Relaxed surfaces of Ba3Ni2PtO9 (Pnma)

Miller indices refer to the conventional cell with roughly a = 15.0 Å, b = 5.7 Å, c = 9.8 Å. A slab's termination, or an adsorbate's site, needn't be the most stable one. Unless it was free, the lattice is the bulk crystal's, which may come from another functional.

A (001) slab (24 Ba, 16 Ni, 72 O and 8 Pt atoms), relaxed in r2SCAN+U:
120
Lattice="5.6801 0 0 0 15.1917 0 0 0 33.7454" pbc="T T F"
O 1.42 9.348 8.043
O 1.42 14.184 8.042
Ba 4.26 3.956 8.145
O 1.42 4.193 8.145
Ba 4.26 13.845 8.11
Ba 4.26 8.901 8.151
O 0.132 1.808 8.823
O 2.708 1.808 8.823
O 0.118 6.594 8.844
O 2.722 6.594 8.844
O 0.164 11.785 8.802
O 2.676 11.785 8.802
Pt 1.42 0.399 9.479
Ni 1.42 2.98 9.537
Ni 1.42 5.396 9.547
Pt 1.42 7.972 9.517
Ni 1.42 10.579 9.469
Ni 1.42 12.982 9.488
O 0.144 9.382 10.222
O 2.696 9.382 10.222
O 0.14 14.202 10.228
O 2.7 14.202 10.228
O 0.173 4.191 10.272
O 2.667 4.191 10.272
O 1.42 11.779 10.93
O 1.42 1.751 10.992
O 1.42 6.627 11.03
Ba 4.26 1.351 11.178
Ba 4.26 6.241 11.247
Ba 4.26 11.433 11.169
Ba 1.42 3.723 12.822
Ba 1.42 8.943 12.763
Ba 1.42 13.87 12.761
O 4.26 3.401 13.029
O 4.26 8.565 12.953
O 4.26 13.417 12.952
O 2.989 0.999 13.706
O 5.531 0.999 13.706
O 2.995 5.796 13.731
O 5.525 5.796 13.731
O 3.025 10.995 13.689
O 5.495 10.995 13.689
Pt 4.26 7.204 14.44
Ni 4.26 9.795 14.409
Ni 4.26 12.206 14.406
Pt 4.26 14.801 14.424
Ni 4.26 2.2 14.454
Ni 4.26 4.608 14.459
O 2.996 13.397 15.134
O 5.524 13.397 15.134
O 3.025 3.399 15.175
O 5.495 3.399 15.175
O 2.989 8.593 15.154
O 5.531 8.593 15.154
O 4.26 10.996 15.832
O 4.26 0.968 15.908
O 4.26 5.818 15.908
Ba 1.42 11.342 16.011
Ba 1.42 1.35 16.077
Ba 1.42 6.25 16.059
Ba 4.26 3.85 17.735
Ba 4.26 8.942 17.686
Ba 4.26 13.842 17.668
O 1.42 9.374 17.837
O 1.42 14.224 17.838
O 1.42 4.196 17.914
O 0.156 1.794 18.612
O 2.684 1.794 18.612
O 0.149 6.599 18.591
O 2.691 6.599 18.591
O 0.185 11.792 18.571
O 2.655 11.792 18.571
Pt 1.42 0.39 19.321
Ni 1.42 2.985 19.339
Ni 1.42 5.396 19.336
Pt 1.42 7.988 19.305
Ni 1.42 10.584 19.286
Ni 1.42 12.992 19.291
O 0.155 9.396 20.015
O 2.685 9.396 20.015
O 0.149 14.193 20.039
O 2.691 14.193 20.039
O 0.185 4.197 20.056
O 2.655 4.197 20.056
O 1.42 11.791 20.716
O 1.42 1.775 20.794
O 1.42 6.627 20.793
Ba 4.26 11.469 20.923
Ba 4.26 1.322 20.984
Ba 4.26 6.249 20.982
Ba 1.42 8.951 22.498
Ba 1.42 3.759 22.576
Ba 1.42 13.841 22.568
O 4.26 8.564 22.715
O 4.26 3.413 22.815
O 4.26 13.441 22.753
O 2.98 0.99 23.518
O 5.54 0.99 23.518
O 2.984 5.809 23.524
O 5.536 5.809 23.524
O 3.014 11.001 23.473
O 5.507 11.001 23.473
Pt 4.26 7.22 24.228
Ni 4.26 9.796 24.198
Ni 4.26 12.212 24.208
Ni 4.26 2.21 24.258
Ni 4.26 4.613 24.276
Pt 4.26 14.792 24.266
O 3.004 3.406 24.943
O 5.516 3.406 24.943
O 2.958 8.598 24.901
O 5.562 8.598 24.901
O 2.972 13.383 24.923
O 5.548 13.383 24.923
Ba 1.42 1.347 25.635
Ba 1.42 6.291 25.594
O 4.26 10.999 25.6
Ba 1.42 11.235 25.6
O 4.26 1.008 25.703
O 4.26 5.843 25.703

A (311) slab (36 Ba, 24 Ni, 108 O and 12 Pt atoms), relaxed in r2SCAN+U:
180
Lattice="11.3015 0 0 -2.737 21.1616 0 0 0 26.7073" pbc="T T F"
O 1.302 6.356 8.238
O 9.882 6.419 8.172
O 1.532 13.505 8.29
O 4.075 13.494 8.252
O 4.379 20.624 8.346
O 6.898 20.575 8.277
Pt -0.046 7.644 8.517
Ni 2.811 14.682 8.509
Ni 8.402 0.641 8.584
O 9.675 2.098 8.839
O 8.416 14.148 8.791
O 1.503 16.183 8.805
O 4.116 16.173 8.774
O 7.172 2.124 8.88
O 1.226 9.203 8.875
O 9.967 9.21 8.909
O 2.873 3.649 9.156
Ba -0.115 4.245 9.207
Ba 2.781 11.437 9.218
Ba 5.588 18.535 9.182
O 5.716 10.758 9.268
O 2.811 0.062 9.449
O 8.569 17.846 9.398
Ni 2.839 1.792 9.475
O 5.703 7.182 9.508
Ba 8.522 11.307 9.484
Pt 8.534 15.799 9.515
Ba 5.71 4.254 9.556
Ni 5.698 8.924 9.556
Ba 0.124 18.487 9.622
O 8.431 4.412 9.952
O -0.052 11.538 10.016
Ba 11.221 0.154 10.057
Ni 8.445 2.519 10.14
Ba 2.839 7.238 10.145
Ba 5.56 14.288 10.071
O 2.821 18.681 10.128
Ni -0.031 9.677 10.183
Ba 0.142 14.286 10.202
Pt 2.827 16.673 10.194
Ba 5.703 0.229 10.283
Ba 8.458 7.23 10.257
O 2.839 14.67 10.323
O 8.452 0.67 10.381
O -0.008 7.828 10.451
O 1.502 2.258 10.693
O 4.091 2.243 10.788
O 4.405 9.39 10.802
O 6.961 9.391 10.843
O -1.537 16.462 10.935
O 7.307 16.466 10.913
Ni 5.664 10.75 11.128
Pt 2.786 3.743 11.185
Ni 8.523 17.853 11.259
O 4.403 12.11 11.436
O 7.14 2.908 11.538
O 9.721 2.918 11.534
O -1.285 10.078 11.531
O 1.196 10.082 11.532
O 6.927 12.136 11.453
O 1.527 5.245 11.61
O -1.551 19.205 11.593
O 7.293 19.194 11.557
O 4.079 5.218 11.658
O 1.529 17.187 11.688
O 4.08 17.171 11.693
Ni -0.042 11.419 11.88
Pt 8.426 4.39 11.96
Ni 2.819 18.537 12.005
O -1.318 12.806 12.229
O 1.226 12.804 12.265
O 1.582 19.903 12.339
O 7.14 5.887 12.401
O 9.667 5.922 12.427
O 4.057 19.894 12.369
O 11.224 0.319 12.726
O 2.776 7.475 12.834
O 5.637 14.645 12.929
Ni 8.498 19.607 12.936
Ba 2.741 0.843 12.974
Ni 2.776 5.609 13.01
Ba 5.571 7.897 12.961
O 5.644 10.61 13.034
Pt 5.645 12.623 12.96
Ba 8.386 0.87 13.113
O 8.503 17.744 13.139
O 2.762 3.728 13.224
Ba -0.083 7.988 13.155
Ba 8.478 15.032 13.178
Ba 2.773 15.089 13.25
O 5.567 0.991 13.483
Ba 2.819 10.792 13.458
Ba 8.416 10.849 13.529
Ba -0.057 3.849 13.594
O 8.39 8.136 13.569
Ba 5.675 17.893 13.552
Ba 5.587 3.876 13.734
Pt -0.053 13.258 13.747
O -0.053 15.271 13.673
Ba 0.02 17.983 13.746
Ni 2.816 20.272 13.697
Ni 8.396 6.274 13.771
O -0.045 11.236 13.778
O 2.815 18.406 13.873
O 8.406 4.4 13.981
O 1.535 5.987 14.338
O -1.549 19.994 14.307
O 7.226 19.959 14.28
O 4.01 5.978 14.368
O 4.365 13.077 14.442
O 6.909 13.075 14.478
Pt 11.204 0.329 14.747
Ni 2.773 7.344 14.702
Ni 5.634 14.462 14.827
O 1.512 8.71 15.014
O 4.063 8.694 15.02
O 1.513 20.663 15.049
O 7.143 6.676 15.114
O 4.065 20.636 15.097
O 1.189 1.812 15.169
O 9.909 1.801 15.173
O 9.6 6.687 15.151
O 4.396 15.799 15.175
O 6.877 15.803 15.176
O -1.335 13.745 15.254
O 1.188 13.771 15.271
Ni 8.37 8.028 15.448
Pt 5.542 0.977 15.523
Ni -0.072 15.131 15.579
O 7.129 9.419 15.772
O 9.586 9.415 15.794
O 4.238 2.476 15.919
O -1.37 16.49 15.865
O 1.186 16.491 15.905
O 6.827 2.461 16.014
O -0.123 4.049 16.327
O 5.6 18.053 16.256
Ba 2.626 4.49 16.425
O 2.752 11.211 16.384
Pt 2.765 9.208 16.514
Ba 5.45 11.595 16.505
Ni 5.623 16.204 16.524
Ba 8.436 18.651 16.45
Ni -0.116 2.201 16.567
Ba 8.409 4.565 16.65
O 2.771 7.2 16.579
Ba 0.032 11.593 16.636
Ba 2.753 18.643 16.563
O 5.644 14.343 16.691
O 11.2 0.308 16.756
Ba 5.468 7.394 17.085
Ba 2.619 0.465 17.151
Ni 5.49 2.927 17.232
Pt 8.359 10.082 17.192
Ba 8.371 14.574 17.224
Ni -0.107 16.957 17.151
O -0.111 18.699 17.199
O 5.518 4.658 17.258
O 8.325 8.034 17.309
O -0.124 15.123 17.439
Ba 8.444 0.474 17.5
Ba 0.003 7.346 17.525
Ba 2.811 14.443 17.49
O 5.456 1.07 17.551
O 1.157 2.595 17.827
O 4.366 16.678 17.833
O 6.926 16.671 17.799
O 9.956 2.621 17.868
O 1.476 9.708 17.933
O 4.089 9.698 17.903
O 8.478 11.733 17.916
Ni -0.073 4.079 18.123
Ni 2.781 11.199 18.199
Pt 5.638 18.237 18.19
O 1.213 5.257 18.361
O 9.995 5.306 18.43
O 4.06 12.376 18.417
O 1.516 12.387 18.455
O 4.29 19.525 18.469
O 7.011 19.462 18.535

A (201) slab (24 Ba, 16 Ni, 72 O and 8 Pt atoms), relaxed in r2SCAN+U with the first 43 atoms held:
120
Lattice="5.6801 0 0 0 24.7514 0 0 0 27.7936" pbc="T T F"
O 2.997 16.817 11.989
O 5.523 16.817 11.989
Ba 1.42 1.358 12.197
Ba 1.42 5.443 12.19
O 0.157 10.503 12.151
O 2.683 10.503 12.151
O 4.26 5.046 12.439
Ni 4.26 3.16 12.501
Ni 4.26 15.508 12.48
O 4.26 1.291 12.584
O 1.42 23.464 12.626
Pt 1.42 9.076 12.82
Pt 1.42 21.454 12.822
O 3.026 14.198 12.991
O 5.494 14.198 12.991
O 1.42 19.45 12.99
Ba 4.26 23.321 13.072
Ba 4.26 19.085 13.187
O 0.15 7.653 13.47
O 2.69 7.653 13.47
O 3.026 2.988 13.897
O 5.494 2.988 13.897
Ba 1.42 12.224 14.053
Ba 1.42 16.248 14.151
O 4.26 15.888 14.311
Ni 4.26 1.683 14.405
Ni 4.26 14.027 14.381
O 0.15 21.175 14.361
O 2.69 21.175 14.361
O 4.26 12.123 14.455
O 1.42 9.407 14.804
O 2.99 0.355 14.899
O 5.53 0.355 14.899
O 1.42 5.641 14.948
Ni 1.42 7.503 14.879
Ni 1.42 19.847 14.854
Ba 4.26 5.282 15.108
Ba 4.26 9.306 15.206
O 0.186 18.542 15.362
O 2.654 18.542 15.362
O 2.99 13.876 15.789
O 5.53 13.876 15.789
Ba 1.42 2.445 16.072
O 0.746 13.54 8.038
O 5.216 20.078 7.986
O 4.558 7.993 8.106
O 2.177 13.538 8.052
Ni 4.606 6.279 8.266
Ba 1.478 8.498 8.337
O 4.314 4.37 8.433
Ni 4.318 18.733 8.457
O 1.475 1.599 8.68
Ba 1.468 4.145 8.702
Ni 1.447 12.049 8.817
O 5.513 17.409 8.939
O 2.966 17.464 8.929
O 1.484 22.749 8.923
Ni 1.48 24.597 8.909
Ba 4.333 22.201 9.223
O 0.219 10.764 9.343
O 2.661 10.749 9.364
Ba 4.296 1.57 9.455
O 5.565 6.13 9.807
Ba 1.449 15.385 9.927
O 2.793 6.079 9.994
Ba 1.356 19.379 10.113
O 4.207 19.165 10.278
O 0.135 24.345 10.25
O 2.761 24.356 10.293
Pt 4.232 4.771 10.434
Pt 4.247 17.128 10.452
O 1.433 12.511 10.608
O 4.26 15.126 10.624
Ni 1.425 10.637 10.749
O 1.416 8.752 10.828
Ni 1.449 23.067 10.762
Ba 4.25 8.385 10.977
O 2.978 3.314 11.083
O 5.551 3.321 11.073
Ba 4.269 12.433 11.058
O 0.176 21.746 11.253
O 2.691 21.739 11.264
O 4.256 2.097 16.28
O 0.199 7.303 16.303
O 2.677 7.301 16.277
Ba 1.415 22.988 16.323
Pt 4.233 12.464 16.45
Pt 4.257 0.095 16.451
O 1.429 20.236 16.666
O 4.261 22.859 16.704
Ni 1.475 5.945 16.801
Ni 1.457 18.363 16.77
O 1.46 16.495 16.89
O 5.53 11.051 17.005
Ba 4.311 16.078 17.021
O 2.815 4.699 17.115
O 2.984 11.04 17.159
Ba 4.277 20.122 17.221
O 0.205 4.691 17.315
O 2.971 24.674 17.998
O 5.493 24.69 18.037
Ba 1.469 9.148 18.067
O 0.235 18.072 18.136
O 2.731 18.214 18.09
O 4.299 12.76 18.435
Ba 1.315 13.024 18.402
Ba 4.251 6.579 18.534
O 4.335 9.043 18.485
Ni 4.509 10.844 18.474
Ni 4.244 23.359 18.56
O 1.385 6.285 18.653
Pt 1.508 16.762 18.9
Ba 4.082 2.09 19.003
Pt 1.133 4.292 19.031
O 0.194 15.457 19.054
O 3.534 21.836 19.254
O 4.959 21.855 19.272
O 0.24 10.913 19.527
O 1.594 2.782 19.934
O 2.561 16.623 20.263

A (312) slab (48 Ba, 32 Ni, 144 O and 16 Pt atoms), relaxed in r2SCAN+U with the first 84 atoms held:
240
Lattice="14.9839 0 0 -2.0644 18.8216 0 0 0 27.929" pbc="T T F"
Ni 4.747 3.372 11.931
Ba 7.96 4.422 11.932
O 5.125 13.283 11.929
O 11.489 0.821 12.037
Ni 9.029 9.762 11.981
Ba 12.232 10.833 11.982
Pt -1.636 15.976 11.955
Ba 1.578 17.106 12.016
O 0.831 7.215 12.085
O 12.857 14.044 12.248
O 4.279 1.605 12.311
O 8.549 7.986 12.39
O 10.564 3.419 12.55
O -0.15 9.799 12.629
O 4.191 16.183 12.692
O 3.298 4.189 12.855
O 7.623 10.583 12.902
Ba 0.486 13.12 12.924
Ba 6.881 0.572 12.958
Ni 10.084 1.643 12.959
Ba 11.153 6.982 13.008
Ni -0.618 8.033 13.008
Pt 3.701 14.25 12.985
O 11.923 16.943 13.01
O 8.077 13.351 13.234
O 14.494 0.858 13.341
O 3.21 12.311 13.259
O 7.553 18.693 13.336
Ba 13.288 3.345 13.422
Pt 4.733 5.473 13.448
O 13.889 6.238 13.422
O 3.776 7.25 13.369
Ba 2.586 9.651 13.412
Ni 9.027 11.707 13.402
O 5.697 3.711 13.548
Ba 6.927 16.014 13.526
Ni -1.626 18.063 13.497
O 9.958 10.102 13.568
O -0.68 16.439 13.672
O 8.649 2.446 13.879
O 12.962 8.849 13.928
O 10.476 12.835 13.901
O 1.844 0.369 14.001
O 2.265 15.205 14.028
O 6.157 6.772 14.05
O 13.421 11.6 14.257
O 9.109 5.507 14.381
Ni -0.616 9.976 14.432
Ba 5.814 12.026 14.403
O 2.784 17.937 14.361
O 0.917 2.98 14.507
Pt 10.073 3.745 14.481
Ba 1.519 5.873 14.507
Ni 3.714 16.332 14.527
Ba 10.155 18.389 14.517
O 11.03 1.968 14.56
O 0.312 8.36 14.588
O 5.188 9.347 14.593
O 4.665 14.689 14.695
O 9.532 15.729 14.67
Ni 0.44 1.185 14.921
Ba 3.653 2.236 14.921
O 0.818 11.097 14.919
Pt 9.041 13.789 14.944
Ni 4.722 7.575 14.97
Ba 7.925 8.646 14.971
Ba 12.255 14.92 15.005
O 5.118 17.456 15.027
O 11.508 5.029 15.074
O 8.551 11.857 15.238
O 12.892 18.24 15.3
O 4.242 5.799 15.379
O 6.257 1.232 15.539
O 10.527 7.613 15.618
O -0.115 13.996 15.681
O 13.975 2.003 15.844
O 3.317 8.397 15.892
Ba 11.164 10.933 15.913
Ba 0.51 17.207 15.947
Ni 3.713 18.278 15.948
Ba 6.847 4.796 15.997
Ni 10.059 5.846 15.998
Pt -0.606 12.064 15.974
O 7.617 14.757 16
O 2.652 7.706 6.924
O 10.655 4.769 8.228
O 4.454 17.362 8.247
O 7.141 15.753 8.258
O 13.522 3.336 8.401
Pt 3.431 8.133 8.428
O 2.485 9.982 8.481
O 8.534 12.552 8.547
O 14.878 0.117 8.641
O 9.716 7.275 8.587
O -1.092 13.695 8.614
Ni 8.135 14.232 8.561
O 5.351 1.186 8.742
Ni 14.493 1.804 8.673
Ba 5.909 4.418 8.921
O 4.399 6.529 8.897
Ba 12.272 6.491 8.897
Ba 10.188 10.583 8.891
Ba -0.56 16.911 8.878
Ni 9.236 5.442 9.024
Ni 13.336 11.954 8.971
O 9.437 15.404 8.984
Pt 2.825 18.033 9.036
Ba 7.954 0.503 9.082
O 0.787 2.976 9.12
O 4.851 9.348 9.086
O 12.873 10.265 9.12
O 2.049 16.247 9.077
Ba 1.539 13.272 9.154
O 8.494 3.81 9.328
O -0.131 5.601 9.563
O 4.066 12.052 9.632
O 8.491 18.369 9.711
Ba 11.109 2.881 9.922
O 7.67 6.313 9.854
O 11.911 12.752 9.903
Ba 4.861 15.466 9.882
O 3.326 0.177 10.017
Ni 14.373 3.829 9.959
Ni 3.533 10.28 9.972
Pt 8.013 16.424 9.956
Ba 0.367 9.349 10.081
O 12.42 15.557 10.235
O 3.838 3.063 10.334
O 7.523 14.428 10.255
O 13.894 2.002 10.361
Pt 9.075 7.638 10.442
O 3.069 8.49 10.402
O 8.119 9.421 10.351
Ni 13.356 13.881 10.377
Ni 4.735 1.423 10.471
Ba 2.505 5.549 10.531
Ba 6.771 11.78 10.49
O -0.607 12.262 10.542
O 10.037 5.871 10.594
Ba 11.13 18.161 10.623
O 3.628 18.646 10.699
O 12.915 4.658 10.865
O 2.18 11.159 10.946
O -0.184 15.041 10.904
O 6.139 2.567 10.992
O 6.555 17.404 11.001
O 10.479 8.974 11.072
Ba 5.784 7.934 11.22
O 2.734 13.859 11.273
O 9.154 1.31 11.37
O 13.413 7.713 11.384
Ni 3.656 12.191 11.429
Ba 10.165 14.218 11.375
Ba 1.595 1.75 11.465
O 5.226 5.166 11.505
Pt -0.623 5.937 11.482
Ni 8.011 18.518 11.531
O 0.315 4.157 11.595
O 4.538 10.562 11.555
O 9.499 11.536 11.58
O 8.945 16.883 11.71
O -1.143 17.912 11.652
O 3.797 11.157 16.219
O -0.493 5.061 16.334
O -1.099 10.127 16.277
O 3.243 16.503 16.349
Pt 0.446 3.281 16.447
O 9.58 4.052 16.424
Ni 4.73 9.522 16.398
O 8.203 17.478 16.374
O 1.394 1.505 16.545
Ba 13.211 7.468 16.464
Ni 9.086 15.848 16.5
O 5.652 7.908 16.559
Ba 2.577 13.822 16.554
Ba 9.022 1.284 16.709
O 10.008 14.181 16.656
O 4.327 0.244 16.857
O 8.667 6.651 16.937
O 6.187 10.635 16.928
O 12.925 12.999 17.025
O 10.562 16.881 16.983
O 1.891 4.561 17.064
O 9.114 9.394 17.23
O 4.769 3.347 17.335
Ba 1.612 9.878 17.306
Ba 12.301 3.669 17.399
O -1.635 15.777 17.387
Ba 5.971 16.26 17.439
O 11.737 0.728 17.527
Pt 5.731 1.58 17.487
Ni 10.072 7.796 17.458
O 10.968 6.155 17.595
O 0.912 7.216 17.568
Ni -0.614 14.159 17.552
O 4.623 18.618 17.578
O 0.322 12.482 17.694
O 5.219 13.611 17.674
Ba 12.375 18.691 17.848
O 11.48 9.041 17.912
Ni 0.433 5.389 17.97
Ba 3.697 6.337 18.007
Pt 4.728 11.615 17.973
Ba 7.881 12.574 18.047
O 0.83 15.287 18.026
Ni 9.208 17.76 17.957
O 7.136 2.905 18.075
O 4.251 9.67 18.219
O 8.676 15.987 18.297
O -0.047 3.617 18.366
O 6.312 5.408 18.601
O 14.019 6.242 18.809
Ba 6.852 8.715 18.847
Ba 11.203 14.767 18.775
O -0.131 17.774 18.809
O 7.891 18.691 18.843
Ni 5.57 3.776 18.905
Pt 9.917 10.007 18.893
O 10.693 11.793 18.852
O 3.305 12.636 18.945
Ba 2.534 2.727 19.032
O 10.407 2.689 19.032
Ba 8.897 4.8 19.008
Ni -0.595 16.086 18.958
Ba 2.554 17.456 19.038
Ba 13.302 11.129 19.052
O 9.455 8.032 19.187
O 5.09 1.943 19.342
Ni 0.313 7.414 19.256
O -0.072 9.101 19.288
O -1.15 14.345 19.315
Ni 4.606 13.808 19.368
O 4.208 15.488 19.382
O 10.257 18.057 19.448
Pt 11.375 1.085 19.501
O 1.284 5.882 19.528
O 4.151 4.449 19.701
O 8.288 10.678 19.682
O 5.601 12.286 19.671
O 12.154 1.512 21.005

A (101) slab (24 Ba, 16 Ni, 72 O and 8 Pt atoms), relaxed in r2SCAN+U:
120
Lattice="5.6801 0 0 0 18.0624 0 0 0 32.1157" pbc="T T F"
O 4.26 0.51 8.062
Ba 4.26 14.783 8.343
O 0.189 10.227 8.477
O 2.651 10.227 8.477
Ni 4.26 2.237 8.624
Ni 1.42 11.684 8.643
O 4.26 3.993 8.679
O 0.148 12.958 8.733
O 2.692 12.958 8.733
O 1.42 7.313 9.187
Ba 4.26 7.053 9.316
Ba 1.42 3.875 9.399
Pt 1.42 9.29 9.704
O 3.017 1.704 9.828
O 5.503 1.704 9.828
Pt 4.26 0.052 10.001
Ba 4.26 11.347 10.24
O 3.025 16.532 10.223
O 5.495 16.532 10.223
O 1.42 11.202 10.381
Ba 1.42 13.975 10.892
O 4.26 14.207 10.989
O 0.178 5.655 11.121
O 2.662 5.655 11.121
Ni 1.42 7.07 11.061
O 0.136 8.426 11.065
O 2.704 8.426 11.065
Ni 4.26 15.978 11.514
O 1.42 3.26 11.917
O 4.26 17.787 12.041
Ba 4.26 2.857 12.105
Ba 1.42 17.816 12.094
Ni 1.42 5.098 12.415
O 2.985 12.545 12.783
O 5.535 12.545 12.783
Ni 4.26 13.945 12.816
O 3.018 15.359 12.801
O 5.502 15.359 12.801
O 1.42 6.876 12.927
Ba 4.26 6.905 13.162
Ba 1.42 9.825 13.205
O 4.26 9.726 13.543
O 0.15 4.557 13.69
O 2.69 4.557 13.69
Pt 1.42 3.004 13.923
O 0.144 1.459 14.108
O 2.696 1.459 14.108
Pt 4.26 11.688 14.081
O 4.26 13.616 14.692
Ba 1.42 13.982 14.722
Ba 4.26 16.932 14.792
O 1.42 17.178 14.85
Ni 1.42 0.892 15.393
Ni 4.26 9.473 15.41
O 2.987 10.853 15.406
O 5.533 10.853 15.406
O 3.023 8.064 15.457
O 5.498 8.064 15.457
Ba 1.42 5.809 15.85
O 1.42 2.726 15.91
O 4.26 5.637 16.206
Ba 4.26 2.554 16.266
O 0.182 0.299 16.659
O 2.658 0.299 16.659
Ni 4.26 7.471 16.723
O 0.147 15.573 16.71
O 2.693 15.573 16.71
Ni 1.42 16.952 16.705
O 4.26 9.247 17.266
Ba 1.42 9.493 17.323
Ba 4.26 12.443 17.393
O 1.42 12.81 17.424
O 2.984 6.904 18.007
O 5.536 6.904 18.007
Pt 1.42 14.737 18.035
Pt 4.26 5.359 18.193
O 2.99 3.806 18.425
O 5.53 3.806 18.425
O 1.42 16.699 18.573
Ba 4.26 16.6 18.91
Ba 1.42 1.458 18.953
O 4.26 1.487 19.189
O 0.178 11.066 19.315
O 2.662 11.066 19.315
Ni 1.42 12.48 19.3
O 0.145 13.88 19.333
O 2.695 13.88 19.333
Ni 4.26 3.264 19.701
Ba 1.42 5.506 20.011
Ba 4.26 8.609 20.022
O 1.42 8.639 20.075
O 4.26 5.103 20.199
Ni 1.42 10.447 20.602
O 3.018 2.708 20.995
O 5.502 2.708 20.995
Ni 4.26 1.293 21.055
O 1.42 12.218 21.127
O 2.976 18 21.05
O 5.544 18 21.05
Ba 4.26 12.45 21.224
O 4.26 15.223 21.735
O 0.185 9.894 21.893
O 2.655 9.894 21.893
Ba 1.42 15.078 21.876
Pt 1.42 8.31 22.114
O 0.177 6.659 22.288
O 2.663 6.659 22.288
Pt 4.26 17.135 22.412
Ba 4.26 4.488 22.717
Ba 1.42 1.309 22.8
O 4.26 1.049 22.928
O 1.42 4.37 23.437
O 2.988 13.467 23.383
O 5.532 13.467 23.383
Ni 1.42 6.126 23.492
Ni 4.26 14.741 23.473
O 3.029 16.198 23.639
O 5.491 16.198 23.639
Ba 1.42 11.642 23.773
O 1.42 7.853 24.054

A (101) slab (36 Ba, 24 Ni, 108 O and 12 Pt atoms), relaxed in r2SCAN+U:
180
Lattice="5.6801 0 0 0 18.0624 0 0 0 40.3333" pbc="T T F"
O 4.26 0.42 8.124
Ba 4.26 14.842 8.323
O 0.187 10.287 8.421
O 2.653 10.287 8.421
Ni 1.42 11.748 8.581
Ni 4.26 2.147 8.695
O 0.15 13.017 8.68
O 2.69 13.017 8.68
O 4.26 3.902 8.813
O 1.42 7.392 9.156
Ba 4.26 7.16 9.325
Ba 1.42 3.877 9.405
Pt 1.42 9.367 9.658
O 3.004 1.621 9.901
O 5.516 1.621 9.901
Pt 4.26 18.036 10.065
Ba 4.26 11.39 10.199
O 1.42 11.279 10.319
O 3.02 16.455 10.271
O 5.5 16.455 10.271
Ba 1.42 13.991 10.884
Ni 1.42 7.162 11.033
O 0.138 8.524 11.029
O 2.702 8.524 11.029
O 4.26 14.114 11.017
O 0.18 5.746 11.098
O 2.66 5.746 11.098
Ni 4.26 15.882 11.557
O 1.42 3.366 11.886
Ba 1.42 17.923 12.011
Ba 4.26 2.983 12.053
O 4.26 17.686 12.092
Ni 1.42 5.201 12.397
O 2.986 12.426 12.824
O 5.534 12.426 12.824
Ni 4.26 13.834 12.849
O 3.025 15.251 12.832
O 5.495 15.251 12.832
O 1.42 6.979 12.895
Ba 4.26 6.925 13.213
Ba 1.42 9.865 13.202
O 4.26 9.615 13.648
O 0.153 4.653 13.676
O 2.687 4.653 13.676
Pt 1.42 3.095 13.883
O 0.144 1.55 14.033
O 2.696 1.55 14.033
Pt 4.26 11.584 14.146
O 4.26 13.516 14.723
Ba 1.42 13.921 14.708
Ba 4.26 16.946 14.726
O 1.42 17.258 14.744
Ni 1.42 0.96 15.309
Ni 4.26 9.375 15.52
O 2.993 10.767 15.487
O 5.527 10.767 15.487
O 3.028 7.963 15.583
O 5.492 7.963 15.583
O 1.42 2.79 15.863
Ba 1.42 5.751 15.98
Ba 4.26 2.584 16.218
O 4.26 5.525 16.33
O 0.183 0.348 16.563
O 2.657 0.348 16.563
O 0.152 15.619 16.597
O 2.688 15.619 16.597
Ni 1.42 17.006 16.592
Ni 4.26 7.359 16.851
O 4.26 9.143 17.382
Ba 1.42 9.488 17.37
Ba 4.26 12.452 17.431
O 1.42 12.87 17.394
Pt 1.42 14.808 17.942
O 2.99 6.771 18.141
O 5.53 6.771 18.141
Pt 4.26 5.219 18.317
O 2.994 3.652 18.501
O 5.526 3.652 18.501
O 1.42 16.761 18.464
Ba 4.26 16.553 18.773
Ba 1.42 1.393 18.919
O 4.26 1.276 19.207
O 0.183 11.206 19.313
O 2.657 11.206 19.313
Ni 1.42 12.605 19.283
O 0.145 14.013 19.281
O 2.695 14.013 19.281
Ni 4.26 3.065 19.759
O 1.42 8.782 20.018
Ba 4.26 8.399 20.088
Ba 1.42 5.249 20.246
O 4.26 4.866 20.315
Ni 1.42 10.583 20.574
O 3.023 2.442 21.02
O 5.497 2.442 21.02
Ni 4.26 1.043 21.05
O 1.42 12.371 21.126
O 2.986 17.697 21.053
O 5.535 17.697 21.053
Ba 4.26 12.255 21.414
Ba 1.42 15.157 21.56
O 0.154 9.996 21.832
O 2.686 9.996 21.832
O 4.26 14.949 21.869
Pt 1.42 8.429 22.016
O 0.15 6.877 22.193
O 2.69 6.877 22.193
Pt 4.26 16.903 22.391
O 4.26 0.778 22.939
Ba 1.42 1.196 22.902
Ba 4.26 4.16 22.963
O 1.42 4.504 22.952
Ni 1.42 6.289 23.482
Ni 4.26 14.704 23.741
O 2.992 16.092 23.736
O 5.528 16.092 23.736
O 3.024 13.3 23.77
O 5.497 13.3 23.77
O 1.42 8.123 24.003
Ba 1.42 11.064 24.115
Ba 4.26 7.897 24.353
O 4.26 10.858 24.471
O 0.188 5.684 24.75
O 2.652 5.684 24.75
O 0.153 2.881 24.846
O 2.687 2.881 24.846
Ni 1.42 4.273 24.813
Ni 4.26 12.687 25.024
O 1.42 0.132 25.611
O 4.26 14.452 25.59
Ba 1.42 14.765 25.607
Ba 4.26 17.789 25.625
Pt 1.42 2.063 26.188
O 2.984 12.097 26.3
O 5.536 12.097 26.3
Pt 4.26 10.553 26.45
O 1.42 4.033 26.685
O 2.993 8.995 26.657
O 5.528 8.995 26.657
Ba 4.26 3.783 27.132
Ba 1.42 6.723 27.12
O 4.26 6.669 27.439
O 0.146 1.222 27.509
O 2.694 1.222 27.509
O 0.185 16.46 27.501
O 2.655 16.46 27.501
Ni 1.42 17.876 27.485
Ni 4.26 8.446 27.936
O 1.42 14.024 28.241
Ba 1.42 10.665 28.28
Ba 4.26 13.787 28.322
O 4.26 10.282 28.448
Ni 1.42 15.828 28.776
O 3.02 7.902 29.236
O 5.501 7.902 29.236
O 2.979 5.123 29.304
O 5.542 5.123 29.304
Ni 4.26 6.486 29.301
O 1.42 17.596 29.317
Ba 4.26 17.72 29.449
O 4.26 2.368 30.014
Ba 1.42 2.258 30.135
O 0.18 15.255 30.062
O 2.66 15.255 30.062
Pt 1.42 13.674 30.268
O 0.164 12.027 30.433
O 2.676 12.027 30.433
Pt 4.26 4.281 30.675
Ba 4.26 9.771 30.928
Ba 1.42 6.487 31.009
O 4.26 6.256 31.177
O 1.42 9.746 31.52
Ni 1.42 11.5 31.639
O 2.99 0.631 31.653
O 5.53 0.631 31.653
Ni 4.26 1.9 31.752
O 3.027 3.361 31.912
O 5.493 3.361 31.912
Ba 1.42 16.868 32.01
O 1.42 13.228 32.209
